Relaxed surfaces of Ba4Nb12O19 (I4/mmm)

Miller indices refer to the conventional cell with roughly a = 4.2 Å, c = 54.5 Å. A slab's termination, or an adsorbate's site, needn't be the most stable one. Unless it was free, the lattice is the bulk crystal's, which may come from another functional.

A (116) slab (16 Ba, 48 Nb and 76 O atoms), relaxed in r2SCAN with the first 55 atoms held:
140
Lattice="5.9262 0 0 0 28.5982 0 0 0 26.9546" pbc="T T F"
Nb 1.482 6.428 11.49
Nb 4.445 6.428 11.49
O 0 2.062 11.621
Ba 2.963 2.063 11.622
Nb 1.482 26.296 11.753
Nb 4.445 26.296 11.753
Ba 0 21.93 11.884
O 2.963 21.931 11.884
Nb 1.482 17.565 12.015
Nb 4.445 17.565 12.015
O 1.482 8.44 12.148
O 4.445 8.44 12.148
O 0 13.177 12.139
Ba 2.963 13.306 12.181
Nb 0 4.044 12.269
O 1.482 28.304 12.409
O 4.445 28.304 12.409
Nb 2.963 23.91 12.531
O 1.482 19.571 12.671
O 4.445 19.571 12.671
Nb 0 15.165 12.789
O 2.963 5.971 12.899
O 0 25.835 13.161
O 2.963 17.102 13.422
Nb 0 7.907 13.533
O 1.482 3.501 13.65
O 4.445 3.501 13.65
Nb 2.963 27.761 13.79
O 1.482 23.366 13.912
O 4.445 23.366 13.912
Ba 2.963 9.766 14.141
Nb 0 19.028 14.052
O 0 9.895 14.183
O 1.482 14.632 14.173
O 4.445 14.632 14.173
Nb 1.482 5.507 14.306
Nb 4.445 5.507 14.306
Ba 0 1.142 14.438
O 2.963 1.141 14.438
Nb 1.482 25.375 14.569
Nb 4.445 25.375 14.569
O 0 21.01 14.7
Ba 2.963 21.009 14.7
Nb 1.482 16.644 14.831
Nb 4.445 16.644 14.831
O 1.482 7.519 14.965
O 4.445 7.519 14.965
O 2.963 12.256 14.955
Ba 0 12.385 14.997
Nb 2.963 3.123 15.085
O 1.482 27.383 15.226
O 4.445 27.383 15.226
Nb 0 22.989 15.347
O 1.482 18.65 15.487
O 4.445 18.65 15.487
O 0 11.683 8
O 1.479 5.428 8.072
O 4.447 5.428 8.072
Nb 0 9.811 8.257
O 1.485 25.26 8.335
O 4.441 25.26 8.335
Nb 2.963 1.044 8.533
O 2.963 2.961 8.562
Ba 2.963 11.712 8.613
O 1.503 16.484 8.605
O 4.423 16.484 8.605
Ba 0 3.359 8.673
Nb 1.512 7.27 8.65
Nb 4.414 7.27 8.65
Nb 0 20.879 8.79
O 0 22.798 8.85
Nb 1.463 27.101 8.91
Nb 4.463 27.101 8.91
Ba 2.963 23.192 8.953
Ba 0 14.437 9.204
Nb 1.504 18.331 9.178
Nb 4.422 18.331 9.178
Nb 2.963 5.046 9.383
O 1.48 9.406 9.384
O 4.446 9.406 9.384
O 2.963 14.013 9.49
O 1.452 0.637 9.598
O 4.474 0.637 9.598
Nb 0 24.892 9.654
O 1.516 20.476 9.844
O 4.411 20.476 9.844
Nb 2.963 16.069 9.951
O 0 6.951 10.08
O 2.963 26.796 10.344
O 0 18.043 10.602
Nb 2.963 8.806 10.713
O 1.47 4.417 10.804
O 4.456 4.417 10.804
Nb 0 0.064 10.984
O 1.493 24.277 11.074
O 4.433 24.277 11.074
Nb 2.963 19.917 11.239
O 2.963 10.861 11.267
O 1.458 15.553 11.364
O 4.468 15.553 11.364
Ba 0 10.682 11.547
Nb 2.963 14.254 15.61
O 0 5.058 15.721
O 2.963 24.896 15.976
O 0 16.135 16.234
O 1.517 2.582 16.449
O 4.41 2.582 16.449
Nb 2.963 7.03 16.405
O 1.444 22.419 16.707
O 4.482 22.419 16.707
Nb 0 26.778 16.668
O 2.963 9.094 16.837
Nb 2.963 18.026 16.923
O 1.549 13.638 16.996
O 4.377 13.638 16.996
Ba 0 8.578 17.063
Nb 1.559 4.691 17.211
Nb 4.367 4.691 17.211
Ba 2.963 28.43 17.371
O 0 0.244 17.461
Nb 0 2.146 17.498
Nb 1.404 24.52 17.479
Nb 4.522 24.52 17.479
Ba 0 19.668 17.644
O 1.499 6.618 17.673
O 4.427 6.618 17.673
Nb 1.564 15.747 17.733
Nb 4.362 15.747 17.733
O 2.963 20.066 17.747
Nb 2.963 21.963 17.741
Ba 2.963 11.386 17.84
O 1.483 26.433 17.935
O 4.443 26.433 17.935
Nb 0 13.276 18.173
O 1.482 17.659 18.186
O 4.444 17.659 18.186
O 2.963 4.191 18.443
O 0 24.006 18.711
O 2.963 15.237 18.977
O 0 12.253 19.61

A (118) slab (16 Ba, 48 Nb and 76 O atoms), relaxed in r2SCAN with the first 55 atoms held:
140
Lattice="5.9262 0 0 2.9631 29.6533 0 0 0 27.2899" pbc="T T F"
O 2.963 11.228 11.682
Ba 5.926 11.352 11.736
O 4.445 22.387 11.699
O 7.408 22.387 11.699
O 5.926 3.982 11.755
Nb 4.445 15.608 11.976
Nb 7.408 15.608 11.976
Nb 2.963 26.773 11.995
O 1.482 1.452 12.268
O 4.445 1.452 12.268
Ba 2.963 19.965 12.259
O 5.926 19.966 12.26
Nb 2.963 13.145 12.518
Nb 4.445 24.324 12.543
Nb 7.408 24.324 12.543
Nb 2.963 5.849 12.569
O 4.445 17.543 12.819
O 7.408 17.543 12.819
O 2.963 28.682 12.827
Ba 5.926 28.682 12.828
Nb 1.482 3.386 13.111
Nb 4.445 3.386 13.111
Nb 5.926 21.874 13.092
O 5.926 15.013 13.332
Ba 5.926 7.642 13.351
O 2.963 7.766 13.405
O 4.445 26.261 13.388
O 7.408 26.261 13.388
Nb 5.926 0.939 13.661
O 1.482 12.483 13.845
O 4.445 12.483 13.845
O 2.963 23.732 13.902
O 1.482 5.327 13.958
O 4.445 5.327 13.958
Nb 2.963 16.871 14.143
O 5.926 10.044 14.398
O 4.445 21.203 14.415
O 7.408 21.203 14.415
O 2.963 2.797 14.471
Ba 2.963 10.167 14.452
Nb 1.482 14.424 14.692
Nb 4.445 14.424 14.692
Nb 5.926 25.589 14.711
O 1.482 0.267 14.984
O 4.445 0.267 14.984
O 2.963 18.782 14.976
Ba 5.926 18.781 14.975
Nb 5.926 11.961 15.234
Nb 5.926 4.665 15.285
Nb 4.445 23.139 15.26
Nb 7.408 23.139 15.26
O 4.445 16.358 15.535
O 7.408 16.358 15.535
Ba 2.963 27.498 15.544
O 5.926 27.497 15.543
O 5.926 17.321 8
O 4.465 14.849 8.559
O 7.388 14.849 8.559
Ba 2.963 12.826 8.909
O 2.963 5.148 9.128
Nb 2.963 19.227 9.063
O 4.451 23.616 9.053
O 7.401 23.616 9.053
O 5.926 12.407 9.236
Nb 4.502 16.766 9.181
Nb 7.35 16.766 9.181
O 2.963 21.145 9.379
Ba 5.926 21.501 9.505
Nb 5.926 27.942 9.64
O 1.482 2.651 9.667
O 4.444 2.651 9.667
Nb 5.926 14.254 9.718
Nb 4.43 25.399 9.791
Nb 7.422 25.399 9.791
O 2.963 0.191 9.925
Ba 5.926 0.587 10.026
O 4.473 18.746 10.136
O 7.379 18.746 10.136
Nb 5.926 7.014 10.179
Nb 1.549 4.52 10.299
Nb 4.378 4.52 10.299
Nb 2.963 23.127 10.327
O 5.926 8.895 10.633
O 2.963 16.193 10.612
O 4.418 27.455 10.677
O 7.435 27.455 10.677
Ba 2.963 8.879 10.804
Nb 2.963 2.179 10.886
O 1.538 6.539 11.238
O 4.388 6.539 11.238
O 1.507 13.664 11.159
O 4.419 13.664 11.159
O 5.926 24.954 11.189
Nb 5.926 18.04 11.431
Nb 1.513 2.183 15.843
Nb 4.413 2.183 15.843
Nb 2.963 20.713 15.801
O 2.963 13.78 16.042
O 5.926 6.668 16.125
O 4.446 25.1 16.087
O 7.407 25.1 16.087
Ba 2.963 6.391 16.204
Nb 5.926 29.427 16.379
O 1.49 11.261 16.511
O 4.436 11.261 16.511
O 5.926 22.538 16.615
O 1.437 4.119 16.689
O 4.489 4.119 16.689
Nb 5.926 15.576 16.915
Ba 5.926 8.998 17.048
O 4.4 20.008 17.118
O 7.452 20.008 17.118
O 5.926 1.579 17.181
O 2.963 8.925 17.435
Nb 1.462 13.296 17.434
Nb 4.464 13.296 17.434
Nb 2.963 24.372 17.477
Nb 2.963 10.831 17.702
O 4.476 28.711 17.703
O 7.377 28.711 17.703
Ba 2.963 17.176 17.777
O 5.926 17.543 17.943
Nb 2.963 3.472 18.071
Nb 5.926 19.433 18.074
Nb 4.363 22.04 18.075
Nb 7.49 22.04 18.075
O 4.44 15.089 18.175
O 7.413 15.089 18.175
Ba 5.926 25.974 18.325
O 2.963 26.35 18.44
Nb 1.476 1.092 18.56
Nb 4.45 1.092 18.56
O 2.963 5.33 18.614
O 4.449 23.902 18.698
O 7.404 23.902 18.698
Nb 2.963 28.253 18.759
Ba 5.926 4.943 18.935
O 1.506 2.881 19.331
O 4.42 2.881 19.331
O 2.963 21.42 19.26

A (118) slab (16 Ba, 48 Nb and 76 O atoms), relaxed in r2SCAN with the first 53 atoms held:
140
Lattice="5.9262 0 0 2.9631 29.6533 0 0 0 26.7767" pbc="T T F"
Nb 1.482 12.055 11.462
Nb 4.445 12.055 11.462
Nb 5.926 23.22 11.482
O 2.963 16.413 11.746
Ba 5.926 16.412 11.746
O 4.445 27.552 11.755
O 7.408 27.552 11.755
Nb 5.926 9.592 12.005
Nb 4.445 20.771 12.03
Nb 7.408 20.771 12.03
Nb 5.926 2.296 12.056
O 1.482 13.99 12.306
O 4.445 13.99 12.306
Ba 2.963 25.129 12.315
O 5.926 25.129 12.314
Nb 2.963 18.321 12.579
Nb 4.445 29.486 12.598
Nb 7.408 29.486 12.598
Ba 2.963 4.089 12.838
O 2.963 11.46 12.819
O 5.926 4.213 12.892
O 4.445 22.708 12.875
O 7.408 22.708 12.875
Nb 5.926 27.039 13.147
O 1.482 8.93 13.332
O 4.445 8.93 13.332
O 1.482 1.774 13.445
O 4.445 1.774 13.445
O 5.926 20.179 13.388
Nb 5.926 13.318 13.629
O 2.963 6.491 13.885
Ba 5.926 6.614 13.939
O 4.445 17.65 13.902
O 7.408 17.65 13.902
O 2.963 28.898 13.958
Nb 1.482 10.871 14.179
Nb 4.445 10.871 14.179
Nb 2.963 22.036 14.198
Ba 2.963 15.228 14.462
O 5.926 15.229 14.463
O 4.445 26.368 14.471
O 7.408 26.368 14.471
Nb 2.963 8.408 14.721
Nb 4.445 19.586 14.746
Nb 7.408 19.586 14.746
Nb 2.963 1.112 14.772
O 1.482 12.805 15.022
O 4.445 12.805 15.022
O 2.963 23.944 15.03
Ba 5.926 23.945 15.031
Nb 5.926 17.137 15.295
Nb 4.445 28.302 15.314
Nb 7.408 28.302 15.314
O 1.506 11.36 7.971
O 4.42 11.36 7.971
O 5.926 22.493 8.034
O 2.963 4.554 8.173
Ba 5.926 9.287 8.363
Nb 5.926 15.645 8.527
O 5.926 1.631 8.61
O 4.442 20.006 8.593
O 7.411 20.006 8.593
O 2.963 8.911 8.708
Nb 1.477 13.159 8.731
Nb 4.449 13.159 8.731
O 5.926 17.552 8.857
Ba 2.963 17.934 8.967
Nb 2.963 10.773 9.223
Nb 4.525 21.871 9.216
Nb 7.328 21.871 9.216
Nb 2.963 24.46 9.198
O 4.444 28.792 9.161
O 7.409 28.792 9.161
O 2.963 26.349 9.377
Ba 5.926 26.74 9.514
Nb 2.963 3.486 9.574
O 4.421 15.189 9.595
O 7.432 15.189 9.595
Nb 1.402 0.999 9.797
Nb 4.525 0.999 9.797
Nb 5.926 19.536 9.812
Ba 5.926 5.272 10.116
O 5.926 12.668 10.105
O 4.485 23.903 10.174
O 7.368 23.903 10.174
Nb 2.963 28.307 10.384
O 1.443 10.129 10.614
O 4.483 10.129 10.614
O 1.417 3.021 10.733
O 4.509 3.021 10.733
O 2.963 21.371 10.675
Nb 2.963 14.477 10.909
O 5.926 7.593 11.104
Ba 2.963 7.898 11.157
O 4.443 18.81 11.203
O 7.409 18.81 11.203
O 2.963 0.472 11.252
O 5.926 10.237 15.526
Ba 5.926 2.802 15.621
O 4.433 21.531 15.61
O 7.42 21.531 15.61
O 2.963 3.11 15.673
Nb 2.963 25.878 15.867
O 1.548 7.69 16.048
O 4.379 7.69 16.048
O 2.963 18.954 16.101
O 1.52 0.572 16.165
O 4.406 0.572 16.165
Nb 2.963 12.071 16.396
O 4.473 16.453 16.615
O 7.379 16.453 16.615
Ba 2.963 5.435 16.659
O 5.926 27.682 16.671
Nb 1.562 9.72 16.981
Nb 4.364 9.72 16.981
Nb 5.926 20.787 16.968
Nb 5.926 7.23 17.205
O 4.419 25.153 17.181
O 7.433 25.153 17.181
Ba 5.926 13.653 17.265
O 2.963 14.056 17.376
Nb 4.461 18.514 17.498
Nb 7.392 18.514 17.498
O 1.483 11.582 17.616
O 4.443 11.582 17.616
Nb 2.963 15.959 17.644
Nb 2.963 29.577 17.556
Ba 2.963 22.418 17.82
O 5.926 22.774 17.95
Nb 4.449 27.187 18.045
Nb 7.403 27.187 18.045
O 5.926 1.785 18.073
O 2.963 9.089 18.168
O 4.441 20.291 18.244
O 7.411 20.291 18.244
Nb 5.926 24.689 18.244
Ba 2.963 1.408 18.415
O 5.926 6.164 18.608
O 4.42 28.985 18.806
O 7.432 28.985 18.806
